Relaxed structures: P6/mmm TaB2(10-11) on F-43m NbFeSb(110)

4 cells of TaB2(10-11) on 2 of NbFeSb(110), with [1-210] along [001]; the film is strained by −1.7% and −4.1% in the plane and +1.4% along its normal. The learned potential PET-MAD placed the film on the substrate, for up to three pairs of terminations. DFT then relaxed up to 6 Å on each side of the interface, with the rest of the substrate held and the rest of the film rigid, and the same atoms of each slab alone.

The interface (48 B, 22 Fe, 22 Nb, 22 Sb and 24 Ta atoms), relaxed in r2SCAN+rVV10:
138
Lattice="0 5.9102 0 -8.3583 0 0 0 0 48" pbc="T T F"
Sb -4.182 3.039 6.886
Sb -0.003 3.039 6.886
Nb -4.181 0.054 7.178
Nb -0.002 0.054 7.178
Fe -6.266 1.48 7.239
Fe -2.087 1.48 7.239
Nb -6.269 2.962 9.08
Nb -2.089 2.962 9.08
Fe -4.179 4.489 9.146
Fe 0 4.489 9.146
Sb -6.269 0.003 9.216
Sb -2.09 0.003 9.216
Sb -4.18 2.97 11.217
Sb -0.001 2.97 11.217
Nb -4.178 0.015 11.276
Nb 0.001 0.015 11.276
Fe -6.269 1.488 11.284
Fe -2.09 1.488 11.284
Sb -6.269 0 13.339
Sb -2.09 0 13.339
Nb -6.269 2.955 13.339
Nb -2.09 2.955 13.339
Fe -4.179 4.433 13.339
Fe 0 4.433 13.339
Nb -4.179 0 15.429
Nb 0 0 15.429
Fe -6.269 1.478 15.429
Fe -2.09 1.478 15.429
Sb -4.179 2.955 15.429
Sb 0 2.955 15.429
Sb -6.269 0 17.518
Sb -2.09 0 17.518
Nb -6.269 2.955 17.518
Nb -2.09 2.955 17.518
Fe -4.179 4.433 17.518
Fe 0 4.433 17.518
Nb -4.179 0 19.608
Nb 0 0 19.608
Fe -6.269 1.478 19.608
Fe -2.09 1.478 19.608
Sb -4.179 2.955 19.608
Sb 0 2.955 19.608
Sb -6.269 0 21.697
Sb -2.09 0 21.697
Nb -6.269 2.955 21.697
Nb -2.09 2.955 21.697
Fe -4.179 4.433 21.697
Fe 0 4.433 21.697
Fe -6.264 1.466 23.805
Fe -2.085 1.481 23.804
Sb -8.326 2.938 23.758
Sb -4.19 2.954 23.765
Nb -8.357 5.894 23.792
Nb -4.204 5.909 23.808
Nb -2.065 2.916 25.77
Fe -4.218 4.474 25.843
Nb -6.225 3.042 25.882
Fe -0.011 4.39 25.852
Sb -2.111 5.87 25.911
Sb -6.322 0.084 25.959
Sb -0.035 2.737 27.778
Sb -3.944 3.028 27.859
Fe -6.183 1.698 28.049
Nb -4.338 0.127 28.112
Fe -2.018 1.164 28.108
Nb -0.092 5.6 28.146
B -5.125 2.145 29.917
B -0.892 3.697 29.94
B -0.939 0.797 29.971
B -5.081 5.096 30.061
Ta -6.886 0.697 30.421
Ta -2.748 2.21 30.422
Ta -6.909 3.647 30.423
Ta -2.69 5.135 30.36
B -4.535 0.696 30.648
B -0.348 5.177 30.611
B -0.362 2.219 30.696
B -4.561 3.632 30.691
B -3.421 0.712 32.082
B -7.606 2.197 32.11
B -3.431 3.665 32.115
B -7.616 5.149 32.107
Ta -1.055 0.709 32.483
Ta -5.22 2.192 32.496
Ta -1.055 3.68 32.471
Ta -5.241 5.15 32.473
B -7.056 0.714 32.817
B -2.88 2.187 32.827
B -7.055 3.671 32.818
B -2.873 5.145 32.798
B -5.931 0.714 34.213
B -1.749 2.192 34.208
B -5.929 3.667 34.214
B -1.755 5.15 34.209
Ta -3.569 0.708 34.571
Ta -7.758 2.192 34.574
Ta -3.575 3.667 34.596
Ta -7.751 5.146 34.596
B -1.207 0.714 34.932
B -5.386 2.191 34.932
B -1.207 3.669 34.932
B -5.386 5.146 34.932
B -0.106 0.713 36.332
B -4.286 2.191 36.332
B -0.106 3.668 36.332
B -4.286 5.146 36.332
Ta -6.106 0.713 36.685
Ta -1.927 2.191 36.685
Ta -6.106 3.668 36.685
Ta -1.927 5.146 36.685
B -3.746 0.714 37.036
B -7.925 2.191 37.036
B -3.746 3.669 37.036
B -7.925 5.146 37.036
B -2.619 0.714 38.428
B -6.798 2.191 38.428
B -2.619 3.669 38.428
B -6.798 5.146 38.428
Ta -0.256 0.713 38.782
Ta -4.435 2.19 38.782
Ta -0.256 3.668 38.782
Ta -4.435 5.145 38.782
B -6.223 0.714 39.113
B -2.044 2.192 39.113
B -6.223 3.669 39.113
B -2.044 5.147 39.113
B -5.14 0.715 40.811
Ta -2.762 0.714 40.772
Ta -6.941 2.191 40.772
B -0.961 2.192 40.811
B -5.14 3.67 40.811
Ta -2.762 3.669 40.772
Ta -6.941 5.146 40.772
B -0.961 5.147 40.811
B -0.327 0.714 41.209
B -4.506 2.191 41.209
B -0.327 3.669 41.209
B -4.506 5.146 41.209

The strained slab of P6/mmm TaB2(10-11) alone (48 B and 24 Ta atoms), relaxed in r2SCAN+rVV10:
72
Lattice="0 5.9102 0 -8.3583 0 0 0 0 25.6" pbc="T T F"
B -1.067 0.745 7.197
B -5.245 2.227 7.197
B -1.069 3.706 7.197
B -5.248 5.179 7.197
B -4.604 0.748 7.408
B -0.425 2.226 7.395
B -4.604 3.703 7.447
B -0.425 5.181 7.458
Ta -6.999 0.75 7.636
Ta -2.819 2.224 7.636
Ta -7.001 3.701 7.637
Ta -2.823 5.182 7.638
B -3.497 0.748 9.315
B -7.676 2.226 9.316
B -3.498 3.703 9.312
B -7.677 5.181 9.311
Ta -1.097 0.748 9.645
Ta -5.277 2.226 9.646
Ta -1.097 3.703 9.646
Ta -5.277 5.181 9.646
B -7.091 0.748 9.983
B -2.912 2.225 9.982
B -7.093 3.703 9.983
B -2.914 5.181 9.984
B -5.949 0.748 11.374
B -1.77 2.226 11.374
B -5.949 3.704 11.373
B -1.769 5.181 11.373
Ta -3.585 0.748 11.757
Ta -7.764 2.225 11.757
Ta -3.585 3.703 11.757
Ta -7.764 5.181 11.757
B -1.226 0.748 12.105
B -5.405 2.226 12.105
B -1.226 3.703 12.105
B -5.405 5.181 12.105
B -0.125 0.748 13.504
B -4.305 2.225 13.504
B -0.125 3.703 13.504
B -4.305 5.181 13.504
Ta -6.125 0.748 13.857
Ta -1.946 2.225 13.857
Ta -6.125 3.703 13.857
Ta -1.946 5.18 13.857
B -3.765 0.748 14.208
B -7.944 2.226 14.208
B -3.765 3.703 14.208
B -7.944 5.181 14.208
B -2.638 0.748 15.6
B -6.817 2.226 15.6
B -2.638 3.703 15.6
B -6.817 5.181 15.6
Ta -0.275 0.747 15.954
Ta -4.454 2.225 15.954
Ta -0.275 3.702 15.954
Ta -4.454 5.18 15.954
B -6.242 0.749 16.285
B -2.063 2.226 16.285
B -6.242 3.704 16.285
B -2.063 5.181 16.285
Ta -2.781 0.748 17.944
Ta -6.96 2.226 17.944
Ta -2.781 3.704 17.944
Ta -6.96 5.181 17.944
B -5.159 0.749 17.983
B -0.98 2.227 17.983
B -5.159 3.704 17.983
B -0.98 5.182 17.983
B -0.346 0.748 18.381
B -4.525 2.226 18.381
B -0.346 3.704 18.381
B -4.525 5.181 18.381
